Relaxed surfaces of YPd4AgHg (Cmmm)

Miller indices refer to the conventional cell with roughly a = 4.1 Å, b = 28.6 Å, c = 4.1 Å. A slab's termination, or an adsorbate's site, needn't be the most stable one. Unless it was free, the lattice is the bulk crystal's, which may come from another functional.

A (010) slab (2 Ag, 2 Hg, 8 Pd and 2 Y atoms), relaxed in RPBE:
14
Lattice="4.2209 0 0 0 4.2395 0 0 0 27.6065" pbc="T T F"
Ag 0 0 7.743
Hg 2.11 2.12 7.789
Pd 2.11 0 9.723
Pd 0 2.12 9.724
Y 0 0 11.76
Pd 2.11 2.12 11.765
Pd 2.11 0 13.803
Pd 0 2.12 13.803
Y 0 0 15.847
Pd 2.11 2.12 15.842
Pd 2.11 0 17.884
Pd 0 2.12 17.882
Hg 2.11 2.12 19.817
Ag 0 0 19.864

A (010) slab with O added as an adsorbate (8 Ag, 8 Hg, 1 O, 32 Pd and 8 Y atoms), relaxed in RPBE with the first 32 atoms held:
57
Lattice="0 8.4791 0 -8.4419 -4.2395 0 0 0 27.6065" pbc="T T F"
Hg -6.331 -2.12 6.539
Ag -4.221 0 6.493
Ag 0 0 6.493
Hg -6.331 2.12 6.539
Hg -2.11 2.12 6.539
Ag -4.221 4.24 6.493
Ag 0 4.24 6.493
Hg -2.11 6.359 6.539
Pd -4.221 -2.12 8.474
Pd -6.331 0 8.473
Pd -2.11 0 8.473
Pd -4.221 2.12 8.474
Pd 0 2.12 8.474
Pd -6.331 4.24 8.473
Pd -2.11 4.24 8.473
Pd 0 6.359 8.474
Pd -6.331 -2.12 10.515
Y -4.221 0 10.51
Y 0 0 10.51
Pd -6.331 2.12 10.515
Pd -2.11 2.12 10.515
Y -4.221 4.24 10.51
Y 0 4.24 10.51
Pd -2.11 6.359 10.515
Pd -4.221 -2.12 12.553
Pd -6.331 0 12.553
Pd -2.11 0 12.553
Pd -4.221 2.12 12.553
Pd 0 2.12 12.553
Pd -6.331 4.24 12.553
Pd -2.11 4.24 12.553
Pd 0 6.359 12.553
Pd -6.319 -2.12 14.566
Y -4.221 0 14.602
Y 0 0.003 14.586
Pd -6.332 2.12 14.618
Pd -2.123 2.12 14.566
Y -4.221 4.24 14.602
Y 0 4.236 14.586
Pd -2.11 6.359 14.618
Pd -6.337 -0.035 16.62
Pd -2.105 0.035 16.62
Pd 0 2.12 16.556
Pd -2.105 4.204 16.62
Pd -6.337 4.275 16.62
Pd -4.261 -2.12 16.662
Pd -4.181 2.12 16.662
Pd 0 6.359 16.665
Hg -6.319 2.12 18.538
Hg -2.123 6.359 18.538
Hg -6.304 -2.12 18.615
Ag -4.221 0 18.61
Hg -2.138 2.12 18.615
Ag -4.221 4.24 18.61
Ag 0 4.299 18.688
Ag 0 8.42 18.688
O 0 2.12 19.588
